Relaxed structures: PbPt on amorphous ZrO2

The learned potential PET-MAD made the oxide and the electrode by melting and quenching. DFT then relaxed the atoms toward forces of 0.1 eV/Å.

A periodic stack of oxide and electrode (O84Pb27Pt26Zr42), relaxed in r2SCAN:
179
Lattice="10.5 0 0 0 10.5 0 0 0 27.6528" pbc="T T T"
Zr 6.623 8.391 0.076
Zr 7.921 1.777 0.499
Zr 4.009 10.401 0.494
Zr 3.6 3.282 0.646
O 0.139 5.32 0.559
O 7.286 10.345 0.799
O 5.825 6.502 0.857
O 6.998 3.6 1.204
Zr 9.677 6.881 1.161
O 1.704 2.609 1.294
O 9.578 2.783 1.45
O 4.946 8.823 1.384
O 2.112 10.09 1.357
O 10.109 0.214 1.748
O 4.555 1.461 1.829
O 2.446 7.357 1.768
O 7.953 8.101 1.812
O 4.003 4.7 2.018
Zr 4.303 7.039 2.26
O 8.628 5.559 2.494
Zr 8.329 9.909 2.559
O 7.647 1.54 2.667
Zr 0.68 1.828 2.798
Zr 8.102 3.605 2.977
O 10.312 7.66 3.045
Zr 1.661 8.758 3.022
Zr 5.656 1.188 3.66
O 3.562 8.588 3.754
O 6.59 9.92 3.756
O 1.257 0.186 3.931
O 2.427 2.809 3.922
O 9.943 3.048 3.921
O 6.063 3.301 3.928
Zr 3.954 4.285 4.013
O 5.185 6.171 4.026
O 2.595 5.725 4.284
Zr 8.934 6.554 4.275
O 9.152 10.016 4.462
O 8.121 4.615 4.846
O 4.074 0.69 4.878
O 7.601 7.644 5.266
O 1.393 8.414 5.335
O 10.319 5.9 5.53
O 6.729 1.322 5.61
Zr 3.526 9.299 5.679
Zr 2.625 2.049 5.799
O 4.274 3.317 5.827
Zr 5.67 6.921 5.82
Zr 7.46 9.91 5.754
Zr 0.239 10.226 5.839
Zr 10.052 3.695 5.869
O 0.465 1.791 5.991
Zr 6.665 3.462 6.05
Zr 1.847 6.196 5.974
O 1.556 4.163 6.337
O 3.661 7.24 6.334
O 5.568 9.024 6.259
O 2.277 0.084 6.641
O 6.117 5.279 6.748
O 8.452 3.178 6.934
O 9.087 9.974 6.963
Pb 1.852 2.123 9.006
Pb 5.224 2.775 9.204
Pb 9.909 5.133 9.152
Pb 3.126 5.427 9.209
Pb 8.442 1.517 9.529
Pb 4.432 9.113 9.594
Pb 1.189 8.437 9.713
Pt 3.785 0.922 10.807
Pt 10.488 2.954 10.83
Pt 1.069 0.394 11.046
Pt 9.538 7.165 11.025
Pt 5.502 5.072 11.1
Pt 6.471 10.389 11.104
Pt 9.086 9.833 11.213
Pt 8.233 4.717 11.296
Pt 1.166 5.387 11.337
Pt 3.479 7.127 11.319
Pb 6.819 7.464 11.37
Pt 6.588 2.592 11.569
Pb 3.033 3.393 11.775
Pt 2.788 9.484 12.47
Pb 9.015 1.62 12.845
Pb 0.297 8.527 13.168
Pb 5.011 0.445 13.435
Pb 4.421 5.707 13.635
Pb 9.81 5.188 13.803
Pt 1.979 4.333 14.077
Pb 6.449 3.423 14.308
Pb 7.497 8.425 14.289
Pb 1.609 1.472 14.379
Pb 3.182 8.311 14.932
Pt 9.693 10.41 15.007
Pt 9.08 2.771 15.496
Pt 9.676 7.638 15.792
Pt 7.814 5.305 15.892
Pt 5.465 9.51 15.93
Pt 5.452 6.747 16.009
Pt 4.775 1.832 16.117
Pt 1.512 6.123 16.082
Pt 3.692 4.46 16.256
Pb 7.397 0.79 16.484
Pt 1.073 3.465 16.475
Pt 1.288 0.727 16.982
Pt 1.396 8.588 17.119
Pb 6.127 3.96 17.62
Pt 9.438 9.772 17.639
Pb 9.912 5.426 17.713
Pb 7.375 7.872 17.72
Pb 3.697 10.141 17.964
Pb 3.401 6.658 18.077
Pb 9.766 2.067 18.291
Pb 2.928 2.746 18.363
Pb 0.301 8.754 19.663
O 1.981 6.249 20.713
O 0.622 3.31 20.786
O 7.691 8.587 21.117
O 5.104 3.588 21.191
O 9.557 6.39 21.224
O 3.245 9.234 21.208
O 8.004 2.077 21.34
O 9.887 0.124 21.54
O 5.636 0.434 21.465
Zr 0.51 5.134 21.562
Zr 7.515 10.448 21.611
Zr 9.93 2.185 21.911
Zr 3.006 7.409 21.951
O 2.987 1.948 22.122
Zr 6.732 3.501 22.218
Zr 3.899 0.197 22.411
Zr 3.58 3.806 22.534
O 4.324 6.018 22.528
Zr 8.201 7.165 22.463
O 7.161 5.358 22.687
O 9.581 3.946 22.838
O 1.852 4.955 23.11
O 1.515 8.031 23.179
Zr 0.293 9.795 23.189
O 6.475 7.752 23.493
O 9.276 8.587 23.547
O 7.256 10.434 23.612
O 5.255 3.84 23.702
O 2.142 0.009 23.815
O 9.984 1.223 23.837
O 4.091 8.806 23.814
O 7.502 2.648 24.154
Zr 5.511 6.183 24.271
O 4.714 0.918 24.391
O 8.968 6.3 24.415
O 3.082 3.232 24.657
Zr 8.742 4.341 24.765
Zr 5.87 9.304 24.801
Zr 8.402 0.822 25.106
O 3.48 6.501 25.063
Zr 2.383 8.339 25.068
Zr 2.637 1.346 25.285
Zr 1.962 5.099 25.253
O 0.295 9.499 25.349
Zr 5.484 2.686 25.412
O 0.181 4.117 25.431
O 6.768 4.909 25.414
O 0.975 6.915 25.605
Zr 9.47 7.864 25.629
O 5.846 7.467 25.908
O 7.88 9.276 25.862
O 6.878 1.589 26.357
O 2.606 9.836 26.506
O 1.193 1.629 26.565
O 5.325 9.771 26.705
O 8.608 3.713 26.799
O 9.361 0.953 26.896
O 3.982 1.687 26.864
O 5.092 3.974 26.993
O 2.305 4.237 27.058
O 8.257 6.754 27.196
Zr 0.237 3.507 27.481
Zr 6.843 5.072 27.474
Zr 0.598 10.305 27.48
O 10.276 8.442 27.622

A periodic stack of oxide and electrode (O84Pb27Pt26Zr42), relaxed in r2SCAN:
179
Lattice="10.5 0 0 0 10.5 0 0 0 26.9429" pbc="T T T"
Zr 8.2 9.284 0.012
O 3.94 3.061 0.097
O 8.973 4.18 0.074
Zr 6.606 6.118 0.061
Zr 1.629 5.454 0.172
Zr 3.747 8.348 0.162
Zr 7.84 2.404 0.26
O 0.534 0.877 0.464
Zr 2.047 2.234 0.724
O 5.964 1.597 0.83
O 4.853 6.604 0.796
O 8.434 0.588 0.943
O 6.662 4.204 1.13
O 2.406 7.067 1.319
O 6.687 8.9 1.326
O 8.092 6.537 1.449
O 0.132 5.998 1.614
O 1.91 4.054 1.655
Zr 4.993 3.359 1.825
O 9.441 8.94 1.802
O 3.505 1.165 1.882
Zr 5.417 0.014 2.155
Zr 9.027 4.804 2.158
O 4.132 8.854 2.244
Zr 9.976 0.577 2.288
O 8.847 2.647 2.316
Zr 0.696 7.755 2.526
O 1.112 1.903 2.818
O 1.121 9.765 2.835
Zr 4.135 6.845 2.939
Zr 7.739 8.073 2.92
O 3.961 4.76 2.977
O 6.197 6.737 3.187
O 5.612 2.143 3.271
O 7 10.042 3.452
Zr 2.507 0.566 3.612
Zr 1.894 3.914 3.783
O 10.344 4.182 3.775
O 2.172 7.232 3.895
O 9.702 7.347 3.911
O 7.782 4.628 3.953
O 9.362 0.737 4.258
O 3.105 2.447 4.435
O 4.383 10.498 4.353
Zr 8.86 2.801 4.517
O 4.526 6.802 5.021
O 7.506 8.074 5.001
Zr 6.528 5.914 5.081
Zr 5.108 2.519 5.235
O 7.159 1.826 5.446
Zr 7.505 10.27 5.384
O 2.221 4.868 5.486
O 1.913 0.122 5.573
O 5.57 4.323 5.796
Zr 2.576 6.762 5.827
Zr 9.353 7.495 5.943
O 10.087 2.453 6.085
Zr 4.084 10.097 6.309
O 9.259 9.604 6.395
Zr 0.213 0.627 6.466
O 8.084 6.029 6.494
O 0.711 7.241 6.521
O 6.027 9.806 6.6
O 4.374 1.523 6.842
O 3.256 8.406 7.01
Pb 7.525 4.386 8.427
Pb 1.691 8.666 8.803
Pb 4.237 5.901 8.936
Pt 1 0.786 8.956
Pb 0.82 3.565 9.026
Pb 3.612 1.967 9.177
Pb 6.192 8.747 9.247
Pb 9.398 7.181 9.628
Pt 6.782 6.226 10.253
Pt 1.383 5.961 10.373
Pt 9.385 4.601 10.629
Pt 4.282 10.295 10.608
Pt 3.304 7.792 10.79
Pt 3.542 4.144 10.913
Pb 9.63 10.3 10.864
Pt 6.925 0.075 11.226
Pb 7.777 2.642 11.435
Pt 0.167 2.265 11.697
Pt 5.126 2.2 11.908
Pt 8.14 8.094 12.041
Pt 5.433 8.376 12.161
Pb 0.864 7.881 12.356
Pb 5.413 5.411 12.517
Pb 2.64 0.889 12.569
Pb 1.489 4.421 12.679
Pb 8.93 5.69 13.408
Pt 0.285 0.016 13.492
Pb 5.934 0.098 13.854
Pt 7.05 3.586 13.995
Pt 6.656 7.229 14.311
Pb 3.664 7.851 14.445
Pb 9.386 2.207 14.532
Pt 1.073 6.356 14.721
Pb 8.809 9.009 14.658
Pb 4.505 2.942 14.764
Pt 3.53 0.254 15.261
Pt 1.001 3.723 15.441
Pt 1.329 9.017 15.714
Pt 1.196 1.205 15.891
Pt 3.14 5.185 15.915
Pt 7.685 0.573 16.082
Pt 7.934 5.444 16.074
Pt 5.682 9.095 16.295
Pt 9.853 7.309 16.517
Pb 5.429 6.245 16.75
Pb 7.21 3.085 17.113
Pt 5.297 1.16 17.416
Pb 2.901 2.857 17.633
Pb 10.105 4.577 17.645
Pb 10.024 10.432 17.603
Pb 1.865 6.901 17.736
Pb 3.39 9.71 17.877
Pb 7.669 8.079 17.971
O 7.807 0.082 19.949
Zr 6.237 1.314 19.87
O 7.533 2.868 19.99
O 5.19 6.523 20.226
O 2.796 4.765 20.333
O 4.817 2.623 20.821
Zr 4.651 4.711 20.943
O 1.178 7.166 20.943
O 7.541 8.063 20.935
O 5.238 10.342 21.045
O 0.154 3.13 21.095
O 0.19 10.133 21.051
Zr 1.043 5.185 21.21
O 9.346 5.328 21.234
Zr 5.399 8.234 21.216
Zr 8.603 3.355 21.544
Zr 8.721 9.796 21.514
O 2.594 0.128 21.83
O 6.83 4.808 22.014
Zr 1.517 8.829 22.031
Zr 0.844 1.449 22.202
Zr 8.062 6.534 22.23
O 3.574 8.028 22.169
O 9.101 1.336 22.317
Zr 4.253 1.263 22.431
O 2.591 2.514 22.53
O 9.603 8.083 22.64
O 6.401 2.011 22.762
O 4.369 5.034 22.934
O 6.116 7.537 23.004
O 1.739 5.216 23.074
O 7.504 9.894 23.18
O 8.275 3.462 23.673
O 0.73 10.437 23.669
Zr 6.088 3.91 23.847
Zr 3.399 6.707 23.813
O 0.505 2.904 23.86
O 1.599 7.767 23.853
O 8.935 5.931 24.005
O 4.835 0.13 24.14
Zr 7.832 1.293 24.052
O 4.328 2.761 24.267
Zr 2.412 3.627 24.309
Zr 10.207 7.442 24.518
Zr 6.088 8.993 24.508
Zr 9.744 4.016 25.079
O 4.403 7.877 25.153
O 6.319 5.193 25.293
O 6.569 2.469 25.432
O 2.925 5.49 25.433
O 9.121 1.988 25.6
Zr 1.035 10.436 25.645
O 7.162 10.445 25.619
O 9.836 9.024 25.722
O 2.601 1.272 25.77
O 0.197 5.92 25.767
O 7.215 7.801 25.836
Zr 4.781 1.405 25.937
O 1.239 3.583 26.159
O 1.997 8.933 26.391
O 4.709 10.077 26.916

A periodic stack of oxide and electrode (O84Pb27Pt26Zr42), relaxed in r2SCAN:
179
Lattice="10.5 0 0 0 10.5 0 0 0 27.4981" pbc="T T T"
O 4.45 2.491 0.038
Zr 8.831 8.919 0.311
Zr 6.931 5.656 0.378
Zr 3.546 7.332 0.428
O 4.781 8.98 0.513
O 2.525 0.427 0.604
Zr 9.809 3.999 0.625
O 8.447 2.268 0.703
O 1.076 2.672 0.864
O 1.816 8.199 1.04
Zr 6.352 2.308 1.086
O 0.75 5.204 1.147
O 7.341 7.675 1.14
O 10.414 10.39 1.121
O 5.098 6.28 1.214
O 5.263 0.731 1.708
O 9.817 7.784 1.678
O 6.236 4.226 1.808
O 7.872 10.086 1.789
O 3.176 3.976 1.882
O 8.451 5.275 1.891
Zr 5.962 9.348 2.229
Zr 1.835 9.858 2.22
Zr 0.982 6.676 2.437
Zr 9.226 1.115 2.51
O 3.121 6.811 2.626
O 9.777 3.167 2.738
Zr 4.488 5.145 2.83
O 7.321 2.024 3.048
Zr 1.561 3.038 3.002
Zr 8.319 7.191 3.071
O 3.699 9.519 3.165
O 0.803 0.913 3.253
Zr 7.738 4.009 3.495
O 6.306 7.87 3.573
O 3.163 2.048 3.703
O 1.673 4.878 3.837
O 1.265 8.521 3.804
O 10.121 6.465 3.883
O 5.613 3.943 4.077
O 6.134 10.422 4.153
O 9.104 0.809 4.517
O 7.68 5.759 4.511
Zr 4.1 0.589 4.645
Zr 3.304 7.736 4.634
O 8.633 8.461 4.623
O 4.234 5.912 4.784
Zr 7.207 1.368 5.248
O 0.758 2.839 5.268
Zr 0.585 0.786 5.36
O 7.968 3.335 5.461
Zr 10.447 7.843 5.504
O 2.436 0.104 5.552
Zr 6.688 8.697 5.586
O 4.618 8.796 5.69
O 5.19 1.944 5.801
Zr 1.189 4.813 5.801
O 1.828 6.934 5.8
Zr 4.698 4.048 5.892
O 0.019 9.62 6.365
Zr 7.899 5.389 6.548
O 9.957 5.91 6.482
O 7.258 10.373 6.541
O 2.851 4.243 6.648
O 7.299 7.232 6.819
O 6.035 4.728 7.073
Pb 2.631 1.452 8.858
Pb 6.586 2.583 8.864
Pb 9.072 10.325 9.124
Pb 0.396 4.151 9.162
Pb 5.272 9.944 9.347
Pt 8.254 4.501 9.798
Pb 6.308 6.489 9.848
Pb 2.158 8.082 9.832
Pt 9.523 2.17 10.643
Pb 3.733 4.848 10.669
Pt 0.932 0.185 10.768
Pt 4.448 2.186 10.859
Pt 7.418 8.854 10.926
Pt 6.904 1.021 11.133
Pt 1.696 2.746 11.227
Pb 9.213 6.786 11.324
Pt 4.533 8.112 11.34
Pt 1.267 5.66 11.471
Pb 3.251 0.037 12.273
Pb 6.929 3.512 12.292
Pt 0.852 8.336 12.298
Pb 9.22 10.272 12.471
Pt 5.608 5.82 12.672
Pb 10.1 3.608 12.982
Pt 5.487 1.254 13.548
Pb 3.073 6.978 13.526
Pb 6.084 8.917 13.504
Pb 2.905 3.292 13.828
Pt 0.053 6.207 13.957
Pb 7.869 6.231 14.498
Pb 0.911 9.787 14.793
Pb 7.857 1.211 15.003
Pt 3.167 0.817 15.077
Pt 4.551 5.14 15.244
Pt 0.649 4.03 15.517
Pt 7.662 8.707 15.774
Pt 4.993 2.618 16.017
Pt 1.963 6.378 16.009
Pt 3.436 8.671 16.043
Pt 10.052 7.727 16.095
Pt 5.541 10.454 16.166
Pt 6.971 4.458 16.301
Pt 1.176 1.694 16.725
Pt 9.134 2.782 16.836
Pb 5.517 7.042 17.026
Pt 9.597 10.339 16.951
Pb 2.804 4.071 17.377
Pb 9.466 5.425 17.602
Pb 3.523 0.573 17.93
Pb 1.443 8.413 18.008
Pb 6.698 2.464 18.219
Pb 7.209 9.632 18.334
Pb 10.252 1.58 19.035
O 4.294 9.359 20.729
O 3.009 2.438 20.841
O 1.959 7.541 20.844
O 0.638 4.533 20.852
O 10.381 9.675 20.949
O 7.851 5.311 20.958
O 4.049 5.602 21.214
O 5.881 7.5 21.338
Zr 3.444 0.568 21.374
Zr 2.535 4.252 21.36
O 7.683 0.2 21.683
O 8.602 2.665 21.811
Zr 3.711 7.551 21.773
Zr 9.44 4.613 21.871
Zr 6.14 9.412 21.936
Zr 9.714 0.661 22.147
Zr 6.274 5.654 22.088
Zr 0.54 8.172 22.111
O 5.202 0.852 22.277
O 5.784 3.759 22.566
O 2.275 10.101 22.621
Zr 6.905 2.051 22.702
O 9.921 6.593 22.773
O 0.575 1.931 22.985
O 2.29 4.342 23.324
O 4.581 8.799 23.299
O 10.157 9.527 23.448
O 2.198 7.537 23.486
O 7.094 8.686 23.639
O 4.785 6.223 23.805
O 9.588 4.134 23.873
O 7.428 5.65 23.856
O 8.342 0.95 24.07
Zr 0.844 3.252 24.415
Zr 2.791 9.356 24.478
O 6.702 2.687 24.606
Zr 8.637 9.458 24.763
Zr 5.9 4.551 24.943
Zr 2.889 5.894 24.883
Zr 9.465 5.992 24.917
Zr 5.662 8.143 25.114
O 0.889 5.353 25.242
O 3.989 4.231 25.44
O 4.48 10.074 25.442
O 1.481 10.191 25.665
O 3.544 7.736 25.759
O 9.522 7.886 25.78
O 2.014 2.396 25.912
Zr 8.013 1.954 25.986
O 6.046 6.357 26.146
O 10.005 2.711 26.181
O 7.171 8.931 26.212
O 9.212 0.134 26.419
O 6.777 3.824 26.795
O 8.869 5.332 26.766
O 6.482 1.046 26.905
Zr 0.712 0.985 26.951
O 2.836 5.676 27.027
Zr 4.423 0.43 27.264
Zr 2.871 3.641 27.34
